Relaxed structures: Fm-3m K2O(110) on Cmc21 Rb2S3(110)

5 cells of K2O(110) on 3 of Rb2S3(110), with [001] along [1-10]; the film is strained by +2.4% and +0.9% in the plane and −1.3% along its normal. The learned potential PET-MAD placed the film on the substrate, for up to three pairs of terminations. DFT then relaxed up to 6 Å on each side of the interface, with the rest of the substrate held and the rest of the film rigid, and the same atoms of each slab alone.

The interface (90 K, 45 O, 36 Rb and 54 S atoms), relaxed in r2SCAN+rVV10:
225
Lattice="6.3876 0 0 0 22.9151 0 0 0 50.4" pbc="T T F"
S 3.948 0.984 6.619
S 3.948 8.623 6.619
S 3.948 16.261 6.619
Rb 0.746 0.175 6.653
Rb 0.746 7.813 6.653
Rb 0.746 15.452 6.653
S 2.843 2.272 7.814
S 2.843 9.911 7.814
S 2.843 17.549 7.814
Rb 3.65 5.792 8.44
Rb 3.65 13.431 8.44
Rb 3.65 21.069 8.44
S 0.47 5.084 8.678
S 0.47 12.722 8.678
S 0.47 20.361 8.678
S 2.243 1.218 9.515
S 2.243 8.857 9.515
S 2.243 16.495 9.515
Rb 5.454 2.099 9.653
Rb 5.454 9.738 9.653
Rb 5.454 17.376 9.653
S 6.28 6.232 10.327
S 6.28 13.871 10.327
S 6.28 21.509 10.327
S 4.927 5.061 11.412
S 4.927 12.7 11.412
S 4.927 20.338 11.412
Rb 1.731 3.839 11.684
Rb 1.731 11.477 11.684
Rb 1.731 19.116 11.684
Rb 2.934 0.02 12.55
Rb 2.934 7.658 12.55
Rb 2.934 15.297 12.55
S 6.152 1.253 12.808
S 6.152 8.891 12.808
S 6.152 16.529 12.808
S 4.808 2.417 13.899
S 4.808 10.056 13.899
S 4.808 17.694 13.899
Rb 5.66 5.951 14.512
Rb 5.66 13.589 14.512
Rb 5.66 21.227 14.512
S 2.492 5.072 14.772
S 2.492 12.71 14.772
S 2.492 20.348 14.772
S 4.2 1.253 15.519
S 4.2 8.891 15.519
S 4.2 16.529 15.519
Rb 1.033 2.132 15.779
Rb 1.033 9.77 15.779
Rb 1.033 17.408 15.779
S 1.885 6.236 16.392
S 1.885 13.875 16.392
S 1.885 21.513 16.392
S 0.541 5.072 17.483
S 0.541 12.71 17.483
S 0.541 20.348 17.483
Rb 3.758 3.839 17.741
Rb 3.758 11.477 17.741
Rb 3.758 19.116 17.741
Rb 4.928 22.881 18.48
Rb 4.99 7.637 18.624
Rb 5.021 15.374 18.626
S 1.797 1.191 18.774
S 1.777 8.872 18.918
S 1.821 16.571 18.95
S 0.403 2.323 19.848
S 0.48 17.766 20.04
S 0.442 10.014 20.065
Rb 1.25 21.179 20.548
S 4.452 4.976 20.749
Rb 1.237 5.881 20.713
S 4.435 12.768 20.73
Rb 1.238 13.661 20.671
S 4.406 20.368 20.795
S 6.135 1.059 21.382
Rb 2.995 1.977 21.688
S 6.326 8.832 21.721
S 6.335 16.687 21.747
Rb 3.158 9.703 21.781
Rb 3.142 17.42 21.936
S 3.896 21.683 22.329
S 3.935 13.849 22.44
S 3.94 5.933 22.527
S 2.644 4.651 23.546
Rb 5.913 3.389 23.606
Rb 6.013 11.65 23.57
S 2.746 12.609 23.637
Rb 6.063 19.839 23.635
S 2.788 20.668 23.793
K 1.258 0.061 25.866
K 4.569 22.884 25.874
K 4.537 14.05 25.998
O 6.131 2.408 26.075
K 4.416 5.178 26.103
K 1.218 9.259 26.068
K 1.208 14.048 26.073
K 4.554 9.336 26.151
O 6.126 11.603 26.201
K 1.28 18.388 26.182
K 4.533 18.454 26.218
O 6.146 20.657 26.212
K 1.123 4.939 26.258
O 6.073 16.278 26.419
O 6.043 7.19 26.528
O 2.933 0.163 28.094
K 4.481 2.481 28.094
K 1.341 2.417 28.185
O 2.897 9.406 28.245
O 2.906 13.966 28.226
O 2.882 4.817 28.257
K 1.353 11.668 28.252
K 4.491 11.713 28.257
O 2.906 18.513 28.295
K 1.371 20.821 28.271
K 4.513 20.822 28.3
K 1.327 16.214 28.428
K 4.457 16.206 28.421
K 1.332 7.144 28.467
K 4.435 7.133 28.517
K 4.512 0.241 30.426
K 1.307 0.203 30.451
O 6.104 2.471 30.46
K 1.289 4.749 30.477
K 4.508 4.723 30.467
K 1.287 9.424 30.509
K 4.512 9.438 30.506
O 6.097 11.682 30.517
K 1.299 13.924 30.497
K 4.515 13.936 30.506
K 4.519 18.548 30.506
K 1.293 18.56 30.503
O 6.107 20.852 30.504
O 6.1 7.103 30.588
O 6.099 16.234 30.57
O 2.907 0.204 32.696
K 1.315 2.501 32.695
K 4.499 2.501 32.694
O 2.907 4.787 32.696
K 1.315 7.084 32.695
K 4.499 7.084 32.694
O 2.907 9.37 32.696
K 1.315 11.667 32.695
K 4.499 11.667 32.694
O 2.907 13.953 32.696
K 1.315 16.25 32.695
K 4.499 16.25 32.694
O 2.907 18.536 32.696
K 1.315 20.833 32.695
K 4.499 20.833 32.694
K 1.305 0.21 34.903
K 4.508 0.21 34.903
O 6.101 2.496 34.904
K 1.305 4.793 34.903
K 4.508 4.793 34.903
O 6.101 7.079 34.904
K 1.305 9.376 34.903
K 4.508 9.376 34.903
O 6.101 11.662 34.904
K 1.305 13.959 34.903
K 4.508 13.959 34.903
O 6.101 16.245 34.904
K 1.305 18.542 34.903
K 4.508 18.542 34.903
O 6.101 20.828 34.904
O 2.907 0.204 37.113
K 1.315 2.501 37.112
K 4.499 2.501 37.111
O 2.907 4.787 37.113
K 1.315 7.084 37.112
K 4.499 7.084 37.111
O 2.907 9.37 37.113
K 1.315 11.667 37.112
K 4.499 11.667 37.111
O 2.907 13.953 37.113
K 1.315 16.25 37.112
K 4.499 16.25 37.111
O 2.907 18.536 37.113
K 1.315 20.833 37.112
K 4.499 20.833 37.111
K 1.305 0.21 39.32
K 4.508 0.21 39.321
O 6.101 2.496 39.321
K 1.305 4.793 39.32
K 4.508 4.793 39.321
O 6.101 7.079 39.321
K 1.305 9.376 39.32
K 4.508 9.376 39.321
O 6.101 11.662 39.321
K 1.305 13.959 39.32
K 4.508 13.959 39.321
O 6.101 16.245 39.321
K 1.305 18.542 39.32
K 4.508 18.542 39.321
O 6.101 20.828 39.321
K 1.335 2.5 41.502
K 4.478 2.5 41.501
K 1.335 7.083 41.502
K 4.478 7.083 41.501
K 1.335 11.666 41.502
K 4.478 11.666 41.501
K 1.335 16.25 41.502
K 4.478 16.249 41.501
K 1.335 20.832 41.502
K 4.478 20.832 41.501
O 2.904 0.206 41.639
O 2.904 4.789 41.639
O 2.904 9.372 41.639
O 2.904 13.956 41.639
O 2.904 18.538 41.639
O 6.101 2.493 43.521
O 6.101 7.076 43.521
O 6.101 11.659 43.521
O 6.101 16.242 43.521
O 6.101 20.825 43.521
K 1.216 0.208 43.794
K 4.612 0.207 43.795
K 1.216 4.791 43.794
K 4.612 4.79 43.795
K 1.216 9.374 43.794
K 4.612 9.373 43.795
K 1.216 13.957 43.794
K 4.612 13.956 43.795
K 1.216 18.54 43.794
K 4.612 18.539 43.795

The strained slab of Fm-3m K2O(110) alone (90 K and 45 O atoms), relaxed in r2SCAN+rVV10:
135
Lattice="6.3876 0 0 0 22.9151 0 0 0 32" pbc="T T F"
K 1.217 4.776 7.15
K 1.215 0.207 7.152
K 4.615 0.222 7.154
K 4.616 4.818 7.154
K 1.212 9.377 7.152
K 4.612 9.386 7.151
K 1.21 13.959 7.152
K 4.61 13.97 7.152
K 1.211 18.542 7.153
K 4.61 18.553 7.154
O 6.111 2.506 7.415
O 6.104 7.09 7.416
O 6.104 11.673 7.415
O 6.103 16.256 7.417
O 6.105 20.838 7.418
O 2.91 0.216 9.273
O 2.911 4.798 9.271
O 2.909 9.382 9.271
O 2.908 13.964 9.272
O 2.908 18.548 9.273
K 1.345 2.502 9.424
K 4.473 2.511 9.412
K 1.347 7.085 9.414
K 4.473 7.095 9.422
K 1.344 11.671 9.419
K 4.471 11.675 9.416
K 1.343 16.254 9.42
K 4.47 16.257 9.419
K 1.346 20.837 9.42
K 4.473 20.841 9.419
K 1.296 0.213 11.576
K 4.514 0.219 11.573
O 6.098 2.508 11.622
K 1.296 4.8 11.573
K 4.515 4.797 11.574
O 6.099 7.091 11.622
K 1.296 9.379 11.572
K 4.515 9.385 11.575
O 6.098 11.674 11.622
K 1.296 13.964 11.574
K 4.514 13.965 11.574
O 6.098 16.257 11.622
K 1.296 18.547 11.574
K 4.514 18.549 11.574
O 6.099 20.84 11.623
O 2.901 0.212 13.784
K 1.308 2.509 13.783
K 4.493 2.509 13.782
O 2.901 4.795 13.784
K 1.308 7.092 13.783
K 4.493 7.092 13.782
O 2.901 9.378 13.784
K 1.308 11.675 13.783
K 4.493 11.675 13.782
O 2.901 13.961 13.784
K 1.308 16.258 13.783
K 4.493 16.258 13.782
O 2.901 18.544 13.784
K 1.308 20.841 13.783
K 4.493 20.841 13.782
K 1.299 0.217 15.991
K 4.502 0.217 15.992
O 6.095 2.503 15.992
K 1.299 4.8 15.991
K 4.502 4.8 15.992
O 6.095 7.087 15.992
K 1.299 9.383 15.991
K 4.502 9.383 15.992
O 6.095 11.669 15.992
K 1.299 13.966 15.991
K 4.502 13.966 15.992
O 6.095 16.253 15.992
K 1.299 18.549 15.991
K 4.502 18.549 15.992
O 6.095 20.835 15.992
O 2.901 0.212 18.201
K 1.308 2.509 18.2
K 4.493 2.509 18.2
O 2.901 4.795 18.201
K 1.308 7.092 18.2
K 4.493 7.092 18.2
O 2.901 9.378 18.201
K 1.308 11.675 18.2
K 4.493 11.675 18.2
O 2.901 13.961 18.201
K 1.308 16.258 18.2
K 4.493 16.258 18.2
O 2.901 18.544 18.201
K 1.308 20.841 18.2
K 4.493 20.841 18.2
K 1.299 0.217 20.408
K 4.502 0.217 20.409
O 6.095 2.503 20.41
K 1.299 4.8 20.408
K 4.502 4.8 20.409
O 6.095 7.087 20.41
K 1.299 9.383 20.408
K 4.502 9.383 20.409
O 6.095 11.669 20.41
K 1.299 13.966 20.408
K 4.502 13.966 20.409
O 6.095 16.253 20.41
K 1.299 18.549 20.408
K 4.502 18.549 20.409
O 6.095 20.835 20.41
K 1.329 2.508 22.59
K 4.472 2.507 22.589
K 1.329 7.091 22.59
K 4.472 7.09 22.589
K 1.329 11.674 22.59
K 4.472 11.673 22.589
K 1.329 16.257 22.59
K 4.472 16.256 22.589
K 1.329 20.84 22.59
K 4.472 20.839 22.589
O 2.897 0.214 22.727
O 2.897 4.797 22.727
O 2.897 9.38 22.727
O 2.897 13.963 22.727
O 2.897 18.546 22.727
O 6.095 2.501 24.61
O 6.095 7.084 24.61
O 6.095 11.667 24.61
O 6.095 16.25 24.61
O 6.095 20.833 24.61
K 1.21 0.216 24.883
K 4.606 0.215 24.884
K 1.21 4.799 24.883
K 4.606 4.798 24.884
K 1.21 9.382 24.883
K 4.606 9.381 24.884
K 1.21 13.965 24.883
K 4.606 13.964 24.884
K 1.21 18.548 24.883
K 4.606 18.547 24.884
